Relaxed structures: P-4m2 InGaP2(100) [zincblende (110)] on P-4m2 Ga2AsP(100) [zincblende (110)]

1 cell of InGaP2(100) on 1 of Ga2AsP(100), with [010] along [010]; the film is strained by −1.8% and −2.6% in the plane and +1.7% along its normal. The learned potential PET-MAD placed the film on the substrate, for up to three pairs of terminations. DFT then relaxed up to 6 Å on each side of the interface, with the rest of the substrate held and the rest of the film rigid, and the same atoms of each slab alone.

The interface (6 As, 18 Ga, 6 In and 18 P atoms), relaxed in r2SCAN+rVV10:
48
Lattice="3.9122 0 0 0 5.5611 0 0 0 60.48" pbc="T T F"
As 0 0.17 7.182
Ga 1.956 4.547 7.918
Ga 0.007 1.435 9.304
P 1.962 2.784 9.451
As 0.004 0.038 11.344
Ga 1.96 4.15 11.401
Ga 0 1.439 13.329
P 1.956 2.781 13.329
As 0 0 15.285
Ga 1.956 4.122 15.285
Ga 0 1.439 17.241
P 1.956 2.781 17.241
As 0 0 19.197
Ga 1.956 4.122 19.197
Ga 0 1.439 21.153
P 1.956 2.781 21.153
As 0 0 23.11
Ga 1.956 4.122 23.11
Ga 3.908 1.433 25.063
P 1.952 2.775 25.059
Ga 1.954 4.118 27.015
As 3.91 5.556 27.013
Ga 3.909 1.43 28.968
P 1.953 2.772 28.972
P 3.906 5.543 30.803
Ga 1.951 4.22 30.853
In 3.908 1.451 32.847
P 1.953 3.006 32.883
Ga 1.951 4.243 34.9
P 3.908 5.537 34.88
In 3.906 1.448 36.912
P 1.951 2.997 36.912
Ga 1.949 4.235 38.937
P 3.907 5.528 38.938
In 3.906 1.448 40.964
P 1.951 2.997 40.963
Ga 1.949 4.235 42.988
P 3.907 5.528 42.99
In 3.906 1.448 45.015
P 1.951 2.997 45.015
Ga 1.949 4.235 47.04
P 3.907 5.528 47.041
In 3.909 1.464 49.038
P 1.953 3.02 49.075
Ga 1.956 4.242 51.137
P 0 5.548 51.091
In 3.905 1.848 52.731
P 1.951 3.228 53.298

The strained slab of P-4m2 InGaP2(100) [zincblende (110)] alone (6 Ga, 6 In and 12 P atoms), relaxed in r2SCAN+rVV10:
24
Lattice="3.9122 0 0 0 5.5611 0 0 0 35.84" pbc="T T F"
P 3.908 0.092 6.524
Ga 1.952 4.616 7.265
In 3.909 1.428 8.711
P 1.953 2.981 8.921
P 3.908 0.006 10.837
Ga 1.952 4.257 10.922
In 3.906 1.448 12.91
P 1.951 2.997 12.909
Ga 1.949 4.235 14.934
P 3.907 5.528 14.936
In 3.906 1.448 16.961
P 1.951 2.997 16.961
Ga 1.949 4.235 18.986
P 3.907 5.528 18.987
In 3.906 1.448 21.013
P 1.951 2.997 21.012
Ga 1.949 4.235 23.037
P 3.907 5.528 23.039
In 3.909 1.464 25.036
P 1.953 3.02 25.072
Ga 1.956 4.242 27.135
P 0 5.548 27.089
In 3.905 1.848 28.728
P 1.951 3.228 29.296

The interface (6 As, 18 Ga, 6 In and 18 P atoms), relaxed in r2SCAN+rVV10:
48
Lattice="3.9122 0 0 0 5.5611 0 0 0 60.48" pbc="T T F"
As 0 0.17 7.067
Ga 1.956 4.547 7.802
Ga 0.007 1.435 9.188
P 1.962 2.784 9.336
As 0.004 0.038 11.228
Ga 1.96 4.15 11.286
Ga 0 1.439 13.213
P 1.956 2.781 13.213
As 0 0 15.169
Ga 1.956 4.122 15.169
Ga 0 1.439 17.125
P 1.956 2.781 17.125
As 0 0 19.082
Ga 1.956 4.122 19.082
Ga 0 1.439 21.038
P 1.956 2.781 21.038
As 0 0 22.994
Ga 1.956 4.122 22.994
P 1.953 2.768 24.923
Ga 3.909 1.426 24.966
Ga 1.951 4.125 26.847
As 3.907 5.554 26.936
P 1.946 2.762 28.761
Ga 3.903 1.45 28.898
In 1.946 4.241 30.807
P 3.902 0.23 30.904
Ga 3.899 1.48 32.905
P 1.943 2.777 32.854
P 3.898 0.234 34.909
In 1.941 4.25 34.886
Ga 3.893 1.483 36.916
P 1.938 2.776 36.918
P 3.895 0.245 38.943
In 1.938 4.257 38.943
Ga 3.893 1.483 40.968
P 1.938 2.776 40.969
P 3.895 0.245 42.994
In 1.938 4.257 42.995
Ga 3.893 1.483 45.019
P 1.938 2.776 45.021
P 3.895 0.245 47.046
In 1.938 4.257 47.046
Ga 3.897 1.509 49.03
P 1.941 2.812 49.106
P 3.9 0.234 51.029
In 1.945 4.245 51.226
Ga 3.893 1.849 52.697
P 1.938 2.896 53.414

The strained slab of P-4m2 InGaP2(100) [zincblende (110)] alone (6 Ga, 6 In and 12 P atoms), relaxed in r2SCAN+rVV10:
24
Lattice="3.9122 0 0 0 5.5611 0 0 0 35.84" pbc="T T F"
P 3.893 0.473 6.538
In 1.937 4.647 7.094
Ga 3.895 1.47 8.691
P 1.939 2.787 8.739
P 3.895 0.263 10.764
In 1.939 4.267 10.79
Ga 3.893 1.483 12.8
P 1.938 2.776 12.802
P 3.895 0.245 14.827
In 1.938 4.257 14.827
Ga 3.893 1.483 16.852
P 1.938 2.776 16.853
P 3.895 0.245 18.878
In 1.938 4.257 18.879
Ga 3.893 1.483 20.903
P 1.938 2.776 20.905
P 3.895 0.245 22.93
In 1.938 4.257 22.93
Ga 3.897 1.509 24.914
P 1.941 2.812 24.99
P 3.9 0.234 26.913
In 1.945 4.245 27.11
Ga 3.893 1.849 28.581
P 1.938 2.896 29.298

The interface (6 As, 18 Ga, 6 In and 18 P atoms), relaxed in r2SCAN+rVV10:
48
Lattice="3.9122 0 0 0 5.5611 0 0 0 60.48" pbc="T T F"
P 1.956 2.947 7.212
Ga 3.911 1.808 7.753
Ga 1.962 4.116 9.279
As 0.005 5.553 9.323
Ga 0.002 1.444 11.294
P 1.958 2.796 11.28
As 0 0 13.241
Ga 1.956 4.122 13.241
Ga 0 1.439 15.197
P 1.956 2.781 15.197
As 0 0 17.153
Ga 1.956 4.122 17.153
Ga 0 1.439 19.109
P 1.956 2.781 19.109
As 0 0 21.065
Ga 1.956 4.122 21.065
Ga 0 1.439 23.022
P 1.956 2.781 23.022
As 0.001 0.006 24.985
Ga 1.958 4.133 24.962
P 1.954 2.78 26.901
Ga 3.91 1.438 26.952
Ga 1.954 4.136 28.83
As 3.909 0.003 28.919
P 1.951 2.775 30.743
Ga 3.908 1.462 30.879
In 1.951 4.25 32.792
P 3.907 0.239 32.883
P 1.947 2.788 34.842
Ga 3.903 1.491 34.883
P 3.904 0.244 36.882
In 1.947 4.255 36.883
Ga 3.902 1.482 38.907
P 1.947 2.775 38.909
P 3.904 0.244 40.934
In 1.947 4.255 40.934
Ga 3.902 1.482 42.959
P 1.947 2.775 42.96
P 3.904 0.244 44.985
In 1.947 4.255 44.986
Ga 3.902 1.482 47.01
P 1.947 2.775 47.012
P 3.906 0.266 49.045
In 1.95 4.271 49.009
Ga 3.909 1.488 51.108
P 1.953 2.795 51.062
In 1.946 4.655 52.701
P 3.904 0.474 53.269
